Relaxed structures from a DFT study of cyclo[CCCHCHCHCH] adsorbed on Mo(321)

They can include metastable forms and reference structures, such as a clean host or a free molecule. Learned potentials proposed many of the starting structures, and made any amorphous part.

A slab (C6H4Mo66), relaxed in rev-vdW-DF2 with the first 30 atoms held:
76
Lattice="9.9571 0 0 -1.9914 11.1768 0 0 0 25" pbc="T T F"
Mo 0 0 6
Mo 7.966 1.863 6
Mo 5.974 3.726 6
Mo 3.983 5.588 6
Mo 1.991 7.451 6
Mo 0 9.314 6
Mo 2.987 0.532 6.841
Mo 0.996 2.395 6.841
Mo 8.961 4.258 6.841
Mo 6.97 6.121 6.841
Mo 4.978 7.983 6.841
Mo 2.987 9.846 6.841
Mo 5.974 1.065 7.683
Mo 3.983 2.927 7.683
Mo 1.991 4.79 7.683
Mo 0 6.653 7.683
Mo 7.966 8.516 7.683
Mo 5.974 10.379 7.683
Mo 8.961 1.597 8.525
Mo 6.97 3.46 8.525
Mo 4.978 5.322 8.525
Mo 2.987 7.185 8.525
Mo 0.996 9.048 8.525
Mo -0.996 10.911 8.525
Mo 3.983 0.266 9.366
Mo 1.991 2.129 9.366
Mo 0 3.992 9.366
Mo 7.966 5.854 9.366
Mo 5.974 7.717 9.366
Mo 3.983 9.58 9.366
Mo 6.992 0.779 10.207
Mo 5.004 2.659 10.216
Mo 3.013 4.527 10.208
Mo 1.013 6.381 10.212
Mo -0.979 8.236 10.198
Mo 6.978 10.107 10.227
Mo 2.02 8.758 11.05
Mo 0.037 1.305 11.08
Mo 8.009 3.154 11.078
Mo 6.021 5.034 11.071
Mo 4.026 6.897 11.063
Mo 0.032 10.631 11.068
Mo 4.983 0.002 11.868
Mo 3.023 1.872 11.889
Mo 1.033 3.703 11.912
Mo -0.957 5.572 11.907
Mo 6.994 7.429 11.928
Mo 4.975 9.29 11.875
Mo 5.983 2.385 12.742
Mo 8.021 9.78 12.712
Mo 7.92 0.509 12.807
Mo 4.009 4.265 12.774
Mo 2.026 6.118 12.759
Mo 0.024 7.975 12.768
Mo 1.019 10.4 13.446
Mo 8.985 2.956 13.538
Mo 6.965 4.796 13.485
Mo 4.947 6.701 13.523
Mo 2.984 8.519 13.474
Mo 0.944 1.052 13.576
Mo 3.939 1.608 14.208
Mo 1.99 3.461 14.225
Mo -0.006 5.324 14.225
Mo 7.947 7.131 14.245
Mo 5.931 9.013 14.335
Mo 3.901 10.894 14.293
C 8.913 0.987 14.734
C 7.664 10.879 14.665
C 7.694 0.894 15.498
C 7.59 9.904 15.738
H 7.157 1.799 15.793
H -1.479 9.319 16.009
C 5.354 10.801 16.143
C 6.381 9.828 16.463
H 4.481 10.808 16.815
H 6.241 9.133 17.292

A slab (C6H4Mo66), relaxed in rev-vdW-DF2 with the first 30 atoms held:
76
Lattice="9.9571 0 0 -1.9914 11.1768 0 0 0 25" pbc="T T F"
Mo 0 0 6
Mo 7.966 1.863 6
Mo 5.974 3.726 6
Mo 3.983 5.588 6
Mo 1.991 7.451 6
Mo 0 9.314 6
Mo 2.987 0.532 6.841
Mo 0.996 2.395 6.841
Mo 8.961 4.258 6.841
Mo 6.97 6.121 6.841
Mo 4.978 7.983 6.841
Mo 2.987 9.846 6.841
Mo 5.974 1.065 7.683
Mo 3.983 2.927 7.683
Mo 1.991 4.79 7.683
Mo 0 6.653 7.683
Mo 7.966 8.516 7.683
Mo 5.974 10.379 7.683
Mo 8.961 1.597 8.525
Mo 6.97 3.46 8.525
Mo 4.978 5.322 8.525
Mo 2.987 7.185 8.525
Mo 0.996 9.048 8.525
Mo -0.996 10.911 8.525
Mo 3.983 0.266 9.366
Mo 1.991 2.129 9.366
Mo 0 3.992 9.366
Mo 7.966 5.854 9.366
Mo 5.974 7.717 9.366
Mo 3.983 9.58 9.366
Mo 6.985 0.796 10.213
Mo 4.996 2.659 10.203
Mo 2.997 4.526 10.237
Mo 1.016 6.368 10.201
Mo -0.97 8.238 10.221
Mo 6.994 10.111 10.205
Mo 0.036 1.302 11.06
Mo 7.996 3.174 11.06
Mo 6.012 5.046 11.085
Mo 4.025 6.893 11.084
Mo 2.031 8.744 11.068
Mo 0.045 10.62 11.058
Mo 5.016 0.002 11.892
Mo 3.018 1.841 11.908
Mo 0.996 3.698 11.87
Mo -0.967 5.581 11.891
Mo 7.01 7.451 11.897
Mo 5.017 9.284 11.909
Mo 0.004 7.973 12.743
Mo 7.983 0.52 12.755
Mo 6 2.398 12.771
Mo 4.047 4.222 12.752
Mo 1.938 6.086 12.818
Mo 7.987 9.844 12.772
Mo 0.941 1.058 13.497
Mo 8.961 2.932 13.474
Mo 7.02 4.814 13.478
Mo 3.005 8.58 13.495
Mo 0.982 10.406 13.473
Mo 4.903 6.63 13.607
Mo 3.957 1.543 14.236
Mo 1.935 3.394 14.246
Mo 7.918 7.186 14.212
Mo 5.968 9.044 14.221
Mo 3.974 10.93 14.218
Mo -0.001 5.343 14.391
C 3.481 5.379 14.692
C 2.881 6.728 14.722
C 1.75 6.928 15.607
H 1.343 7.932 15.746
C 3.155 4.448 15.768
H 3.94 3.849 16.24
C 1.177 5.863 16.326
C 1.839 4.573 16.352
H 0.372 6.072 17.039
H 1.536 3.868 17.13

A slab (C6H4Mo66), relaxed in rev-vdW-DF2 with the first 30 atoms held:
76
Lattice="9.9571 0 0 -1.9914 11.1768 0 0 0 25" pbc="T T F"
Mo 0 0 6
Mo 7.966 1.863 6
Mo 5.974 3.726 6
Mo 3.983 5.588 6
Mo 1.991 7.451 6
Mo 0 9.314 6
Mo 2.987 0.532 6.841
Mo 0.996 2.395 6.841
Mo 8.961 4.258 6.841
Mo 6.97 6.121 6.841
Mo 4.978 7.983 6.841
Mo 2.987 9.846 6.841
Mo 5.974 1.065 7.683
Mo 3.983 2.927 7.683
Mo 1.991 4.79 7.683
Mo 0 6.653 7.683
Mo 7.966 8.516 7.683
Mo 5.974 10.379 7.683
Mo 8.961 1.597 8.525
Mo 6.97 3.46 8.525
Mo 4.978 5.322 8.525
Mo 2.987 7.185 8.525
Mo 0.996 9.048 8.525
Mo -0.996 10.911 8.525
Mo 3.983 0.266 9.366
Mo 1.991 2.129 9.366
Mo 0 3.992 9.366
Mo 7.966 5.854 9.366
Mo 5.974 7.717 9.366
Mo 3.983 9.58 9.366
Mo 6.994 0.797 10.205
Mo 4.994 2.659 10.212
Mo 3.005 4.521 10.203
Mo 1.006 6.387 10.236
Mo -0.976 8.23 10.2
Mo 6.996 10.101 10.22
Mo 0.045 1.306 11.058
Mo 8.002 3.165 11.06
Mo 6.005 5.036 11.06
Mo 4.021 6.908 11.085
Mo 2.034 8.756 11.083
Mo 0.04 10.606 11.068
Mo 3.025 1.862 11.893
Mo 1.028 3.702 11.908
Mo 8.962 5.56 11.871
Mo 6.999 7.444 11.891
Mo 5.019 9.315 11.897
Mo 3.026 11.147 11.909
Mo 2.056 6.084 12.75
Mo 7.971 9.836 12.742
Mo 7.988 0.53 12.773
Mo 5.993 2.382 12.755
Mo 4.01 4.26 12.771
Mo -0.052 7.948 12.812
Mo 0.983 1.09 13.475
Mo 8.909 2.919 13.498
Mo 6.97 4.796 13.474
Mo 5.028 6.677 13.477
Mo 1.013 10.437 13.498
Mo 2.913 8.492 13.606
Mo 3.975 1.615 14.218
Mo 1.967 3.406 14.236
Mo -0.05 5.251 14.246
Mo 5.929 9.047 14.212
Mo 3.977 10.906 14.221
Mo 7.96 7.206 14.386
C 1.498 7.244 14.691
C 0.877 8.584 14.724
C -0.256 8.758 15.616
C 1.197 6.303 15.765
H -0.685 9.753 15.756
H 1.994 5.7 16.209
C -0.798 7.68 16.339
C -0.105 6.409 16.372
H 8.346 7.869 17.048
H -0.392 5.694 17.147

A slab (C6H4Mo66), relaxed in rev-vdW-DF2 with the first 30 atoms held:
76
Lattice="9.9571 0 0 -1.9914 11.1768 0 0 0 25" pbc="T T F"
Mo 0 0 6
Mo 7.966 1.863 6
Mo 5.974 3.726 6
Mo 3.983 5.588 6
Mo 1.991 7.451 6
Mo 0 9.314 6
Mo 2.987 0.532 6.841
Mo 0.996 2.395 6.841
Mo 8.961 4.258 6.841
Mo 6.97 6.121 6.841
Mo 4.978 7.983 6.841
Mo 2.987 9.846 6.841
Mo 5.974 1.065 7.683
Mo 3.983 2.927 7.683
Mo 1.991 4.79 7.683
Mo 0 6.653 7.683
Mo 7.966 8.516 7.683
Mo 5.974 10.379 7.683
Mo 8.961 1.597 8.525
Mo 6.97 3.46 8.525
Mo 4.978 5.322 8.525
Mo 2.987 7.185 8.525
Mo 0.996 9.048 8.525
Mo -0.996 10.911 8.525
Mo 3.983 0.266 9.366
Mo 1.991 2.129 9.366
Mo 0 3.992 9.366
Mo 7.966 5.854 9.366
Mo 5.974 7.717 9.366
Mo 3.983 9.58 9.366
Mo 6.988 0.787 10.209
Mo 4.993 2.661 10.226
Mo 3.015 4.513 10.202
Mo 1.025 6.38 10.225
Mo -0.975 8.241 10.21
Mo 6.984 10.105 10.214
Mo 0.035 1.307 11.065
Mo 7.998 3.182 11.06
Mo 6.012 5.046 11.055
Mo 4.022 6.888 11.07
Mo 2.033 8.754 11.068
Mo 0.035 10.621 11.076
Mo 3.019 1.848 11.917
Mo 1.024 3.707 11.88
Mo -0.944 5.578 11.901
Mo 7.014 7.428 11.918
Mo 5.013 9.274 11.914
Mo 3.011 11.145 11.913
Mo 6.027 2.341 12.749
Mo 7.982 0.518 12.775
Mo 4.027 4.289 12.759
Mo 1.996 6.103 12.754
Mo 0.012 8.001 12.783
Mo 7.979 9.835 12.757
Mo 0.983 1.081 13.507
Mo 8.962 2.926 13.471
Mo 6.991 4.808 13.533
Mo 2.944 8.544 13.488
Mo 0.946 10.391 13.503
Mo 4.933 6.712 13.643
Mo 1.912 3.42 14.243
Mo 0.02 5.289 14.207
Mo 7.969 7.202 14.235
Mo 5.959 9.061 14.228
Mo 3.926 10.875 14.235
Mo 4.028 1.639 14.268
C 5.336 3.342 14.694
C 3.971 3.879 14.935
C 6.433 3.86 15.499
C 3.917 5.197 15.54
H 2.95 5.627 15.817
H 7.203 3.188 15.888
C 6.369 5.23 15.889
C 5.081 5.905 15.903
H 7.163 5.637 16.527
H 4.973 6.817 16.494

A slab (C6H4Mo66), relaxed in rev-vdW-DF2 with the first 30 atoms held:
76
Lattice="9.9571 0 0 -1.9914 11.1768 0 0 0 25" pbc="T T F"
Mo 0 0 6
Mo 7.966 1.863 6
Mo 5.974 3.726 6
Mo 3.983 5.588 6
Mo 1.991 7.451 6
Mo 0 9.314 6
Mo 2.987 0.532 6.841
Mo 0.996 2.395 6.841
Mo 8.961 4.258 6.841
Mo 6.97 6.121 6.841
Mo 4.978 7.983 6.841
Mo 2.987 9.846 6.841
Mo 5.974 1.065 7.683
Mo 3.983 2.927 7.683
Mo 1.991 4.79 7.683
Mo 0 6.653 7.683
Mo 7.966 8.516 7.683
Mo 5.974 10.379 7.683
Mo 8.961 1.597 8.525
Mo 6.97 3.46 8.525
Mo 4.978 5.322 8.525
Mo 2.987 7.185 8.525
Mo 0.996 9.048 8.525
Mo -0.996 10.911 8.525
Mo 3.983 0.266 9.366
Mo 1.991 2.129 9.366
Mo 0 3.992 9.366
Mo 7.966 5.854 9.366
Mo 5.974 7.717 9.366
Mo 3.983 9.58 9.366
Mo 6.988 0.795 10.216
Mo 4.993 2.649 10.201
Mo 3.001 4.513 10.188
Mo 1.025 6.388 10.233
Mo -0.973 8.242 10.217
Mo 6.986 10.11 10.212
Mo 0.033 1.305 11.065
Mo 7.996 3.183 11.067
Mo 6.011 5.049 11.084
Mo 4.027 6.887 11.085
Mo 2.03 8.759 11.071
Mo 0.038 10.613 11.069
Mo 3.002 1.835 11.914
Mo 1.011 3.711 11.858
Mo -0.946 5.583 11.891
Mo 7.033 7.447 11.891
Mo 5.012 9.29 11.909
Mo 3.013 11.156 11.908
Mo 3.987 4.189 12.685
Mo 7.986 0.518 12.769
Mo 6.021 2.347 12.752
Mo 2.042 6.083 12.774
Mo 0.043 7.984 12.787
Mo 7.988 9.829 12.764
Mo 0.971 1.042 13.499
Mo 8.966 2.958 13.466
Mo 6.877 4.815 13.547
Mo 2.952 8.621 13.493
Mo 0.947 10.383 13.5
Mo 4.957 6.731 13.624
Mo -0.092 5.295 14.235
Mo 7.943 7.176 14.216
Mo 5.949 9.024 14.234
Mo 3.951 10.914 14.244
Mo 4.038 1.631 14.28
Mo 1.854 3.417 14.296
C 4.887 4.696 14.65
C 3.604 5.437 14.614
C 4.939 3.499 15.509
C 2.568 5.199 15.624
H 5.9 3.152 15.896
H 1.948 6.04 15.963
C 3.736 3.09 16.192
C 2.621 3.991 16.369
H 3.809 2.27 16.916
H 1.898 3.797 17.164
